Relaxed structures: P-62m Pd2Si(11-21) on Cmc21 Zn2PN3(100)

1 cell of Pd2Si(11-21) on 2 of Zn2PN3(100), with [2-1-1-3] along [01-1]; the film is strained by +3.4% and −2.9% in the plane and +0.6% along its normal. The learned potential PET-MAD placed the film on the substrate, for up to three pairs of terminations. DFT then relaxed up to 6 Å on each side of the interface, with the rest of the substrate held and the rest of the film rigid, and the same atoms of each slab alone.

The interface (48 N, 16 P, 30 Pd, 15 Si and 32 Zn atoms), relaxed in r2SCAN+rVV10:
141
Lattice="4.9199 5.4378 0 -4.9199 5.4378 0 0 0 43.2" pbc="T T F"
N -0.473 3.795 6.997
N -2.932 7.082 6.996
N 1.987 7.082 6.996
N -0.473 9.233 6.997
Zn 0.092 1.952 7.083
Zn -2.366 3.486 7.085
Zn 2.554 3.486 7.085
Zn 0.092 7.389 7.083
P -0.066 4.558 8.348
P -2.526 6.32 8.347
P 2.394 6.32 8.347
P -0.066 9.996 8.348
N -3.27 4.788 8.367
N 1.65 4.788 8.367
N -0.811 6.09 8.366
N 4.109 6.09 8.366
N -0.463 3.79 9.724
N -2.923 7.086 9.725
N 1.997 7.086 9.725
N -0.463 9.228 9.724
Zn 0.005 1.855 9.948
Zn -2.455 3.583 9.948
Zn 2.465 3.583 9.948
Zn 0.005 7.293 9.948
Zn -0.005 4.571 11.498
Zn -2.463 6.304 11.498
Zn 2.456 6.304 11.498
Zn -0.005 10.009 11.498
N -0.47 1.066 11.702
N -2.93 4.371 11.702
N 1.99 4.371 11.702
N -0.47 6.504 11.702
P -0.063 1.851 13.046
N 1.639 2.075 13.046
N -0.821 3.363 13.046
P -2.522 3.587 13.046
P 2.397 3.587 13.046
P -0.063 7.289 13.046
N 1.639 7.513 13.046
N -0.821 8.8 13.046
N -0.47 1.066 14.39
N -2.93 4.371 14.39
N 1.99 4.371 14.39
N -0.47 6.504 14.39
Zn -0.001 4.572 14.58
Zn -2.46 6.303 14.58
Zn 2.459 6.303 14.58
Zn -0.001 10.01 14.58
Zn -0.001 1.853 16.166
Zn -2.46 3.584 16.166
Zn 2.459 3.584 16.166
Zn -0.001 7.291 16.166
N -0.47 3.785 16.356
N -2.93 7.09 16.356
N 1.99 7.09 16.356
N -0.47 9.223 16.356
P -0.063 4.57 17.7
N -3.281 4.794 17.7
N 1.639 4.794 17.7
N -0.821 6.082 17.7
N 4.099 6.082 17.7
P -2.522 6.306 17.7
P 2.397 6.306 17.7
P -0.063 10.008 17.7
N -0.477 3.789 19.049
N -2.929 7.09 19.048
N 1.985 7.094 19.046
N -0.468 9.215 19.044
Zn 0 1.86 19.215
Zn -2.467 3.586 19.236
Zn 2.462 3.581 19.217
Zn -0.002 7.284 19.238
Zn 0.005 4.566 20.83
Zn -2.454 6.302 20.822
Zn 2.445 6.305 20.827
Zn -0.014 10.011 20.813
N -0.484 1.064 20.969
N -2.945 4.376 21.024
N 1.996 4.375 20.977
N -0.466 6.493 21.024
P -0.071 1.841 22.317
N 1.633 2.078 22.301
N -0.819 3.357 22.345
P -2.505 3.564 22.337
P 2.382 3.6 22.337
P -0.069 7.294 22.358
N 1.637 7.502 22.378
N -0.82 8.809 22.35
N -0.419 1.034 23.66
N -2.887 4.369 23.709
N 1.961 4.382 23.67
N -0.557 6.503 23.696
Zn -0.062 9.97 23.91
Zn 2.517 6.282 24.013
Zn -2.781 6.429 23.968
Zn 0.029 4.472 24.053
Si -2.326 3.878 25.373
Si -0.645 7.123 25.383
Pd -0.494 2.213 25.643
Pd 2.137 3.131 25.637
Pd 1.656 7.312 26.157
Pd -0.2 9.355 26.309
Pd -2.585 5.968 26.454
Pd -0.043 5.02 26.611
Si 2.658 5.22 26.723
Si 0.774 1.647 27.798
Si 1.147 8.801 28.186
Pd -1.162 2.97 28.313
Pd -0.926 7.51 28.383
Pd 1.693 3.707 28.499
Pd 4.234 5.306 28.656
Pd 1.679 6.487 28.711
Si -0.307 5.154 29.116
Pd -2.782 5.258 29.109
Si 3.255 6.95 30.442
Si -1.72 8.805 30.394
Pd 1.075 1.942 30.628
Pd 1.106 8.431 30.662
Pd -1.064 3.73 31.014
Pd -1.058 6.598 31.013
Pd 1.465 5.155 31.074
Si -2.99 5.165 31.556
Pd 4.309 5.158 31.552
Si 0.559 3.366 32.744
Si 0.566 6.962 32.744
Pd -1.552 1.928 33.089
Pd -1.545 8.391 33.097
Pd -3.71 6.602 33.349
Pd -1.191 5.168 33.441
Pd 1.215 9.164 33.352
Pd 1.705 5.162 33.811
Si 4.187 5.162 34.055
Pd 0.442 3.039 35.243
Pd 0.445 7.288 35.246
Si -2.287 3.35 35.275
Si -2.286 6.975 35.267
Pd -3.937 5.164 35.737
Pd 3.217 3.746 35.814
Pd 3.218 6.577 35.813
Pd -1.113 5.162 36.242
Si 1.274 5.161 36.197

The strained slab of P-62m Pd2Si(11-21) alone (30 Pd and 15 Si atoms), relaxed in r2SCAN+rVV10:
45
Lattice="4.9199 5.4378 0 -4.9199 5.4378 0 0 0 24" pbc="T T F"
Si -1.441 6.987 6.805
Pd 1.234 7.294 6.838
Pd 1.429 2.745 6.899
Si -1.764 3.292 6.908
Pd -0.797 9.211 7.142
Pd -0.905 1.145 7.205
Pd -3.186 5.234 7.155
Si 2.147 5.075 7.38
Pd -0.326 5.063 7.617
Si 1.02 8.818 8.769
Si 0.891 1.45 8.862
Pd -1.062 2.928 9.295
Pd -0.97 7.411 9.284
Pd 1.678 3.713 9.479
Pd 1.72 6.539 9.467
Pd 4.217 5.06 9.64
Pd -2.742 5.159 9.964
Si -0.238 5.157 10.096
Si 3.2 6.927 11.324
Si -1.724 8.788 11.317
Pd 1.032 1.849 11.478
Pd 1.058 8.414 11.486
Pd -1.095 3.712 11.91
Pd -1.089 6.58 11.909
Pd 1.435 5.137 11.97
Pd 4.279 5.14 12.448
Si -3.02 5.147 12.452
Si 0.529 3.348 13.64
Si 0.536 6.944 13.64
Pd -1.582 1.91 13.985
Pd -1.576 8.373 13.993
Pd -3.74 6.584 14.245
Pd 1.185 9.146 14.248
Pd -1.221 5.15 14.337
Pd 1.675 5.144 14.707
Si 4.157 5.144 14.951
Pd 0.412 3.021 16.139
Pd 0.414 7.27 16.142
Si -2.317 3.332 16.171
Si -2.316 6.957 16.163
Pd -3.967 5.146 16.633
Pd 3.187 3.728 16.71
Pd 3.188 6.559 16.709
Pd -1.144 5.144 17.138
Si 1.243 5.143 17.093
